Relaxed structures from a DFT study of interstitial Mo at the Frank partial of interstitial type in Si (Fd-3m)

They can include metastable forms and reference structures, such as a clean host or a free molecule. Learned potentials proposed many of the starting structures, and made any amorphous part.

The defect in the dipole's cell (MoSi624, charge +1, net moment 1 μB), relaxed in r2SCAN:
625
Lattice="20.0514 -20.3168 -0.0005 20.2121 20.3168 -0.0013 0 0 15.3992" pbc="T T T"
Si 25.358 -12.392 0.02
Si 18.651 -9.756 0.017
Si 14.12 -9.161 0.006
Si 20.898 -9.009 0.039
Si 14.135 -6.768 0.044
Si 29.973 6.563 0.015
Si 25.533 6.809 0.012
Si 18.793 9.023 0.038
Si 21.04 9.773 0.015
Si 14.335 12.402 0.018
Si 25.372 -10.049 0.058
Si 27.656 -9.52 0.102
Si 27.652 -7.138 0.118
Si 20.92 -6.659 0.079
Si 29.917 -6.56 0.128
Si 23.198 -5.974 0.1
Si 16.37 -5.897 0.067
Si 23.237 -3.599 0.14
Si 16.381 -3.517 0.118
Si 11.801 -2.806 0.119
Si 18.658 -2.737 0.128
Si 21.02 2.75 0.125
Si 27.894 2.726 0.113
Si 23.293 3.543 0.101
Si 16.447 3.607 0.139
Si 23.309 5.92 0.061
Si 16.489 5.982 0.099
Si 9.775 6.563 0.131
Si 18.766 6.672 0.077
Si 12.038 7.145 0.118
Si 12.036 9.527 0.102
Si 14.319 10.058 0.057
Si 29.938 -4.165 0.171
Si 25.523 -2.896 0.169
Si 18.705 -0.366 0.192
Si 20.98 0.378 0.19
Si 14.162 2.897 0.167
Si 9.757 4.166 0.176
Si 25.505 -0.477 0.285
Si 14.174 0.476 0.279
Si 11.915 -0.291 0.424
Si 27.764 0.255 0.45
Si 31.401 1.34 1.441
Si 8.303 -1.339 1.47
Si 6.015 -1.138 1.596
Si 33.689 1.149 1.586
Si 19.753 -19.147 1.747
Si 35.847 -1.944 1.734
Si 33.736 -1.113 1.65
Si 5.956 1.124 1.654
Si 3.847 1.955 1.737
Si 37.819 1.981 1.727
Si 22.091 18.349 1.729
Si 19.944 19.158 1.746
Si 17.57 -15.995 1.834
Si 6.388 -4.77 1.839
Si 8.505 -3.636 1.84
Si 33.374 4.804 1.821
Si 22.131 16.007 1.833
Si 24.12 -16.062 1.868
Si 19.763 -15.203 1.853
Si 26.441 -13.251 1.944
Si 13.114 -13.195 1.867
Si 19.755 -12.872 1.897
Si 15.287 -12.22 1.888
Si 21.989 -12.144 1.919
Si 15.281 -9.865 1.926
Si 10.833 -9.521 1.893
Si 17.508 -9.012 1.947
Si 10.867 -7.154 1.889
Si 33.332 -4.731 1.894
Si 35.627 -4.244 1.866
Si 31.318 3.622 1.876
Si 6.364 4.739 1.897
Mo 28.832 4.722 1.92
Si 28.745 7.355 1.897
Si 22.186 9.034 1.945
Si 28.902 9.712 1.896
Si 24.414 9.887 1.922
Si 17.703 12.157 1.917
Si 24.429 12.245 1.885
Si 19.937 12.885 1.895
Si 26.613 13.218 1.866
Si 13.251 13.26 1.943
Si 19.937 15.215 1.851
Si 28.739 -10.438 2.03
Si 22.009 -9.809 1.961
Si 24.285 -9.184 1.985
Si 31 -7.492 2.039
Si 24.305 -6.821 2.021
Si 17.52 -6.652 1.989
Si 26.585 -6.206 2.046
Si 12.988 -6.01 1.972
Si 19.782 -5.879 2.007
Si 12.972 -3.58 2.035
Si 19.811 -3.515 2.05
Si 19.875 3.533 2.049
Si 26.682 3.487 2.035
Si 19.906 5.896 2.006
Si 13.104 6.21 2.047
Si 26.694 6.19 1.952
Si 22.165 6.673 1.987
Si 15.383 6.83 2.021
Si 8.693 7.499 2.041
Si 15.406 9.193 1.985
Si 17.681 9.821 1.96
Si 10.954 10.446 2.03
Si 26.62 -3.8 2.083
Si 28.904 -3.174 2.134
Si 22.1 -2.786 2.068
Si 15.231 -2.729 2.05
Si 22.115 -0.407 2.126
Si 17.569 0.425 2.125
Si 17.589 2.801 2.067
Si 24.404 2.762 2.053
Si 10.791 3.159 2.136
Si 13.068 3.803 2.083
Si 15.304 -0.335 2.177
Si 24.385 0.352 2.18
Si 28.826 -0.747 2.421
Si 10.879 0.721 2.424
Si 8.829 -0.07 3.333
Si 30.864 0.086 3.314
Si 5.04 -1.93 3.543
Si 34.66 1.942 3.537
Si 32.534 -1.582 3.572
Si 2.885 -1.161 3.645
Si 36.814 1.172 3.641
Si 7.156 1.595 3.574
Si 20.764 -18.343 3.677
Si 36.846 -1.141 3.658
Si 2.849 1.153 3.661
Si 18.932 18.355 3.676
Si 20.836 -16.001 3.774
Si 23.052 -15.262 3.796
Si 16.484 -15.225 3.77
Si 16.437 -12.904 3.813
Si 23.078 -12.949 3.841
Si 18.648 -12.097 3.828
Si 11.957 -10.227 3.813
Si 9.709 -6.534 3.807
Si 5.183 -4.22 3.755
Si 9.729 -4.143 3.79
Si 32.247 -3.87 3.814
Si 7.445 3.881 3.819
Si 34.532 4.23 3.753
Si 29.965 6.576 3.765
Si 32.112 7.72 3.763
Si 27.724 10.252 3.835
Si 21.048 12.112 3.824
Si 27.786 12.622 3.799
Si 23.261 12.919 3.806
Si 16.614 12.961 3.84
Si 23.226 15.241 3.763
Si 16.644 15.275 3.795
Si 18.861 16.013 3.772
Si 25.358 -12.392 3.87
Si 25.372 -10.049 3.908
Si 18.651 -9.756 3.869
Si 14.12 -9.162 3.852
Si 20.899 -9.009 3.889
Si 14.134 -6.768 3.892
Si 20.92 -6.658 3.929
Si 23.199 -5.973 3.95
Si 16.369 -5.897 3.917
Si 30.064 4.082 3.852
Si 23.305 5.916 3.921
Si 16.489 5.982 3.949
Si 18.766 6.672 3.929
Si 25.534 6.789 3.904
Si 18.793 9.023 3.888
Si 25.564 9.18 3.854
Si 21.04 9.772 3.868
Si 14.319 10.059 3.908
Si 14.335 12.402 3.869
Si 27.656 -9.52 3.952
Si 27.653 -7.138 3.969
Si 29.918 -6.561 3.981
Si 29.938 -4.167 4.027
Si 23.239 -3.597 3.99
Si 16.38 -3.517 3.968
Si 25.525 -2.894 4.016
Si 11.801 -2.806 3.971
Si 18.658 -2.738 3.979
Si 18.704 -0.366 4.043
Si 20.977 0.377 4.045
Si 21.016 2.748 3.982
Si 27.889 2.744 3.958
Si 14.162 2.897 4.017
Si 23.286 3.54 3.988
Si 16.447 3.607 3.99
Si 9.757 4.166 4.026
Si 9.775 6.563 3.981
Si 12.038 7.145 3.969
Si 12.036 9.527 3.952
Si 25.508 -0.472 4.131
Si 14.174 0.476 4.13
Si 11.915 -0.291 4.275
Si 27.779 0.252 4.263
Si 8.303 -1.338 5.321
Si 31.39 1.354 5.308
Si 6.015 -1.139 5.446
Si 33.678 1.155 5.438
Si 33.735 -1.109 5.501
Si 5.957 1.123 5.504
Si 19.752 -19.147 5.597
Si 35.846 -1.941 5.583
Si 3.848 1.956 5.586
Si 37.818 1.981 5.578
Si 22.091 18.348 5.579
Si 19.945 19.158 5.596
Si 24.12 -16.061 5.718
Si 17.572 -15.995 5.689
Si 19.764 -15.202 5.705
Si 13.06 -13.196 5.707
Si 19.756 -12.871 5.749
Si 15.253 -12.226 5.731
Si 10.81 -9.578 5.739
Si 10.858 -7.196 5.738
Si 6.388 -4.768 5.69
Si 33.33 -4.728 5.744
Si 35.624 -4.242 5.716
Si 8.504 -3.633 5.692
Si 6.364 4.74 5.747
Si 33.33 4.799 5.685
Si 28.83 7.184 5.724
Si 28.894 9.578 5.737
Si 24.428 12.248 5.736
Si 19.938 12.885 5.746
Si 26.611 13.222 5.721
Si 19.937 15.216 5.701
Si 22.132 16.006 5.683
Si 26.441 -13.251 5.794
Si 21.99 -12.143 5.77
Si 15.272 -9.87 5.775
Si 22.01 -9.808 5.811
Si 24.285 -9.182 5.835
Si 17.502 -9.016 5.797
Si 17.518 -6.655 5.839
Si 12.978 -6.03 5.821
Si 31.223 3.65 5.778
Si 26.71 6.032 5.81
Si 22.163 6.673 5.843
Si 22.187 9.034 5.797
Si 15.406 9.193 5.835
Si 17.681 9.821 5.811
Si 24.415 9.893 5.777
Si 17.704 12.156 5.767
Si 13.25 13.262 5.793
Si 28.739 -10.438 5.881
Si 31 -7.492 5.891
Si 24.306 -6.819 5.871
Si 26.586 -6.202 5.897
Si 19.78 -5.881 5.858
Si 26.621 -3.794 5.933
Si 12.967 -3.593 5.885
Si 19.81 -3.518 5.9
Si 22.098 -2.788 5.918
Si 15.227 -2.735 5.9
Si 24.462 2.746 5.899
Si 17.587 2.799 5.919
Si 19.871 3.532 5.904
Si 26.726 3.599 5.859
Si 13.069 3.803 5.933
Si 19.904 5.895 5.859
Si 13.104 6.21 5.897
Si 15.384 6.829 5.872
Si 8.693 7.499 5.891
Si 10.954 10.445 5.881
Si 28.901 -3.159 5.985
Si 22.12 -0.411 5.975
Si 15.302 -0.339 6.027
Si 17.567 0.423 5.976
Si 24.386 0.35 6.028
Si 10.791 3.159 5.986
Si 28.817 -0.722 6.277
Si 10.879 0.721 6.275
Si 8.829 -0.07 7.184
Si 30.864 0.083 7.175
Si 5.04 -1.931 7.394
Si 32.537 -1.582 7.422
Si 7.157 1.595 7.424
Si 34.656 1.943 7.387
Si 20.764 -18.343 7.526
Si 2.885 -1.161 7.494
Si 36.846 -1.141 7.508
Si 2.85 1.153 7.51
Si 36.811 1.173 7.491
Si 18.932 18.356 7.525
Si 20.837 -16.001 7.625
Si 23.052 -15.262 7.647
Si 16.472 -15.225 7.616
Si 5.184 -4.222 7.607
Si 9.729 -4.152 7.637
Si 34.517 4.233 7.607
Si 32.114 7.721 7.646
Si 27.789 12.603 7.642
Si 23.227 15.24 7.614
Si 16.643 15.275 7.643
Si 18.86 16.014 7.621
Si 16.421 -12.904 7.655
Si 23.078 -12.949 7.692
Si 25.357 -12.391 7.72
Si 18.638 -12.098 7.674
Si 11.953 -10.231 7.669
Si 18.647 -9.758 7.718
Si 14.114 -9.163 7.704
Si 20.896 -9.01 7.739
Si 14.133 -6.771 7.743
Si 9.708 -6.544 7.653
Si 32.247 -3.869 7.665
Si 7.447 3.881 7.668
Si 29.94 4.169 7.676
Si 29.981 6.558 7.655
Si 25.557 6.778 7.735
Si 18.793 9.022 7.739
Si 25.577 9.172 7.697
Si 21.042 9.772 7.719
Si 27.74 10.234 7.665
Si 21.049 12.112 7.675
Si 14.334 12.403 7.718
Si 23.262 12.919 7.659
Si 16.613 12.962 7.689
Si 25.372 -10.048 7.758
Si 27.656 -9.518 7.802
Si 27.653 -7.136 7.819
Si 20.92 -6.659 7.779
Si 29.917 -6.556 7.831
Si 23.199 -5.971 7.8
Si 16.367 -5.898 7.767
Si 23.24 -3.596 7.84
Si 16.38 -3.518 7.818
Si 11.799 -2.811 7.82
Si 18.658 -2.738 7.829
Si 21.03 2.749 7.828
Si 27.881 2.815 7.81
Si 23.308 3.53 7.818
Si 16.446 3.606 7.841
Si 23.321 5.91 7.765
Si 16.489 5.982 7.8
Si 9.775 6.563 7.831
Si 18.766 6.671 7.781
Si 12.038 7.145 7.819
Si 12.036 9.527 7.802
Si 14.319 10.059 7.757
Si 29.936 -4.16 7.876
Si 25.527 -2.888 7.867
Si 18.706 -0.366 7.892
Si 20.981 0.377 7.893
Si 14.161 2.896 7.868
Si 9.758 4.166 7.876
Si 25.514 -0.466 7.98
Si 14.173 0.474 7.98
Si 11.914 -0.294 8.125
Si 27.775 0.299 8.121
Si 8.304 -1.342 9.17
Si 31.391 1.351 9.165
Si 6.017 -1.139 9.296
Si 33.679 1.151 9.29
Si 19.751 -19.146 9.445
Si 35.848 -1.944 9.433
Si 33.738 -1.111 9.351
Si 5.957 1.123 9.353
Si 3.848 1.955 9.436
Si 37.817 1.982 9.426
Si 22.09 18.35 9.428
Si 19.943 19.16 9.445
Si 17.564 -15.993 9.535
Si 6.391 -4.778 9.539
Si 8.506 -3.639 9.539
Si 33.305 4.785 9.538
Si 22.13 16.01 9.531
Si 24.123 -16.062 9.567
Si 19.759 -15.202 9.553
Si 26.442 -13.251 9.644
Si 13.075 -13.207 9.569
Si 19.747 -12.871 9.597
Si 15.258 -12.23 9.588
Si 21.984 -12.144 9.619
Si 15.27 -9.873 9.626
Si 10.806 -9.575 9.593
Si 17.499 -9.018 9.646
Si 10.856 -7.196 9.588
Si 33.33 -4.729 9.593
Si 35.625 -4.243 9.565
Si 31.19 3.644 9.554
Si 6.366 4.74 9.596
Si 28.828 7.208 9.593
Si 22.192 9.029 9.645
Si 28.886 9.587 9.593
Si 24.423 9.881 9.623
Si 17.703 12.157 9.616
Si 24.432 12.239 9.585
Si 19.937 12.886 9.594
Si 26.618 13.209 9.566
Si 13.25 13.262 9.642
Si 19.936 15.217 9.55
Si 28.739 -10.438 9.73
Si 22.009 -9.809 9.661
Si 24.284 -9.182 9.685
Si 30.999 -7.49 9.74
Si 24.305 -6.819 9.721
Si 17.517 -6.656 9.688
Si 26.585 -6.201 9.746
Si 12.976 -6.031 9.671
Si 19.779 -5.882 9.707
Si 12.966 -3.594 9.735
Si 19.81 -3.519 9.749
Si 15.226 -2.735 9.75
Si 24.459 2.745 9.75
Si 19.879 3.53 9.749
Si 26.716 3.604 9.73
Si 19.911 5.893 9.706
Si 26.71 6.04 9.666
Si 13.103 6.21 9.747
Si 22.174 6.668 9.687
Si 15.382 6.829 9.721
Si 8.693 7.499 9.741
Si 15.406 9.193 9.684
Si 17.68 9.822 9.659
Si 10.953 10.447 9.73
Si 26.621 -3.794 9.782
Si 28.899 -3.151 9.834
Si 22.098 -2.789 9.768
Si 22.12 -0.412 9.825
Si 17.568 0.423 9.825
Si 17.591 2.799 9.768
Si 10.79 3.158 9.835
Si 13.068 3.802 9.783
Si 15.302 -0.34 9.877
Si 24.386 0.35 9.877
Si 28.811 -0.713 10.122
Si 10.879 0.72 10.123
Si 8.829 -0.07 11.032
Si 30.863 0.076 11.022
Si 5.04 -1.931 11.241
Si 34.66 1.942 11.236
Si 32.538 -1.586 11.271
Si 2.885 -1.161 11.344
Si 36.814 1.172 11.34
Si 7.156 1.595 11.273
Si 20.765 -18.343 11.375
Si 36.847 -1.141 11.357
Si 2.85 1.152 11.36
Si 18.933 18.355 11.375
Si 20.84 -16.001 11.469
Si 23.054 -15.262 11.493
Si 16.468 -15.225 11.466
Si 16.42 -12.905 11.513
Si 23.078 -12.948 11.539
Si 18.637 -12.098 11.528
Si 11.953 -10.233 11.518
Si 9.707 -6.544 11.504
Si 5.184 -4.221 11.451
Si 9.729 -4.152 11.488
Si 32.247 -3.872 11.515
Si 7.446 3.881 11.518
Si 29.945 4.163 11.484
Si 34.512 4.231 11.451
Si 29.982 6.553 11.512
Si 32.113 7.719 11.499
Si 27.742 10.231 11.524
Si 21.048 12.113 11.522
Si 27.79 12.601 11.5
Si 23.26 12.922 11.5
Si 16.613 12.961 11.538
Si 23.226 15.242 11.46
Si 16.644 15.274 11.493
Si 18.86 16.013 11.471
Si 25.358 -12.391 11.569
Si 25.372 -10.048 11.607
Si 18.647 -9.758 11.568
Si 14.114 -9.164 11.554
Si 20.896 -9.01 11.588
Si 14.133 -6.772 11.592
Si 20.92 -6.659 11.628
Si 23.199 -5.972 11.649
Si 16.367 -5.898 11.617
Si 23.323 5.91 11.617
Si 16.489 5.982 11.648
Si 18.766 6.671 11.625
Si 25.559 6.778 11.591
Si 18.793 9.022 11.586
Si 25.578 9.172 11.554
Si 21.041 9.773 11.563
Si 14.319 10.059 11.607
Si 14.335 12.402 11.567
Si 27.656 -9.518 11.651
Si 27.653 -7.136 11.668
Si 29.916 -6.555 11.68
Si 29.935 -4.157 11.724
Si 23.241 -3.596 11.689
Si 16.38 -3.518 11.667
Si 25.527 -2.888 11.717
Si 11.799 -2.811 11.67
Si 18.658 -2.738 11.678
Si 18.707 -0.366 11.742
Si 20.982 0.377 11.742
Si 21.031 2.749 11.679
Si 27.882 2.817 11.67
Si 14.161 2.896 11.716
Si 23.309 3.53 11.67
Si 16.446 3.606 11.688
Si 9.757 4.166 11.726
Si 9.775 6.563 11.681
Si 12.038 7.145 11.668
Si 12.035 9.527 11.651
Si 25.514 -0.466 11.829
Si 14.173 0.474 11.829
Si 11.914 -0.294 11.974
Si 27.773 0.301 11.973
Si 8.303 -1.338 13.019
Si 31.396 1.341 13.009
Si 6.015 -1.138 13.145
Si 33.684 1.15 13.138
Si 33.74 -1.113 13.2
Si 5.956 1.124 13.203
Si 19.755 -19.148 13.295
Si 35.849 -1.944 13.282
Si 3.847 1.955 13.285
Si 37.821 1.98 13.275
Si 22.092 18.348 13.278
Si 19.945 19.158 13.295
Si 24.12 -16.062 13.417
Si 17.577 -15.995 13.376
Si 19.768 -15.202 13.398
Si 13.057 -13.201 13.432
Si 19.756 -12.871 13.444
Si 15.25 -12.227 13.445
Si 10.81 -9.579 13.445
Si 10.858 -7.196 13.438
Si 6.388 -4.767 13.388
Si 33.331 -4.732 13.442
Si 35.626 -4.244 13.415
Si 8.504 -3.633 13.387
Si 31.209 3.644 13.356
Si 6.364 4.74 13.446
Si 33.32 4.793 13.393
Si 24.426 12.253 13.429
Si 19.938 12.885 13.444
Si 26.611 13.223 13.411
Si 19.937 15.215 13.4
Si 22.132 16.006 13.381
Si 26.441 -13.251 13.493
Si 21.99 -12.143 13.467
Si 15.271 -9.871 13.476
Si 22.01 -9.808 13.51
Si 24.285 -9.182 13.534
Si 17.501 -9.017 13.496
Si 17.517 -6.655 13.537
Si 12.978 -6.03 13.521
Si 26.71 6.031 13.523
Si 22.165 6.674 13.531
Si 28.834 7.175 13.466
Si 22.187 9.036 13.492
Si 15.406 9.193 13.534
Si 28.896 9.57 13.451
Si 17.681 9.821 13.508
Si 24.412 9.9 13.463
Si 17.704 12.156 13.466
Si 13.251 13.26 13.491
Si 28.739 -10.438 13.58
Si 31 -7.492 13.588
Si 24.306 -6.819 13.57
Si 26.586 -6.202 13.596
Si 19.78 -5.882 13.556
Si 26.621 -3.794 13.632
Si 12.967 -3.593 13.585
Si 19.81 -3.518 13.599
Si 22.098 -2.789 13.617
Si 15.227 -2.735 13.599
Si 24.465 2.744 13.602
Si 17.588 2.8 13.616
Si 19.873 3.532 13.595
Si 26.728 3.597 13.6
Si 13.069 3.803 13.632
Si 19.905 5.896 13.553
Si 13.104 6.21 13.596
Si 15.384 6.83 13.57
Si 8.693 7.499 13.59
Si 10.953 10.446 13.579
Si 28.9 -3.152 13.684
Si 22.121 -0.412 13.674
Si 15.302 -0.339 13.726
Si 24.388 0.348 13.728
Si 17.567 0.423 13.673
Si 10.791 3.159 13.685
Si 28.81 -0.712 13.973
Si 10.878 0.721 13.973
Si 8.829 -0.069 14.882
Si 30.864 0.068 14.867
Si 5.04 -1.93 15.092
Si 32.539 -1.591 15.117
Si 7.156 1.595 15.123
Si 34.665 1.939 15.083
Si 20.764 -18.343 15.225
Si 2.884 -1.161 15.194
Si 36.847 -1.144 15.208
Si 2.85 1.153 15.21
Si 36.818 1.169 15.189
Si 18.933 18.354 15.225
Si 20.836 -16.001 15.321
Si 23.052 -15.263 15.345
Si 16.493 -15.223 15.306
Si 9.709 -6.533 15.349
Si 5.183 -4.22 15.304
Si 9.729 -4.143 15.335
Si 30.021 4.082 15.327
Si 34.546 4.229 15.287
Si 27.787 12.622 15.342
Si 23.226 15.241 15.313
Si 16.645 15.274 15.343
Si 18.861 16.012 15.321
Si 16.437 -12.903 15.353
Si 23.078 -12.949 15.39
Si 18.649 -12.096 15.373
Si 11.956 -10.226 15.374
Si 32.25 -3.876 15.364
Si 7.446 3.881 15.368
Si 32.11 7.722 15.382
Si 25.561 9.192 15.39
Si 27.727 10.252 15.352
Si 21.048 12.113 15.373
Si 23.261 12.919 15.355
Si 16.614 12.96 15.388
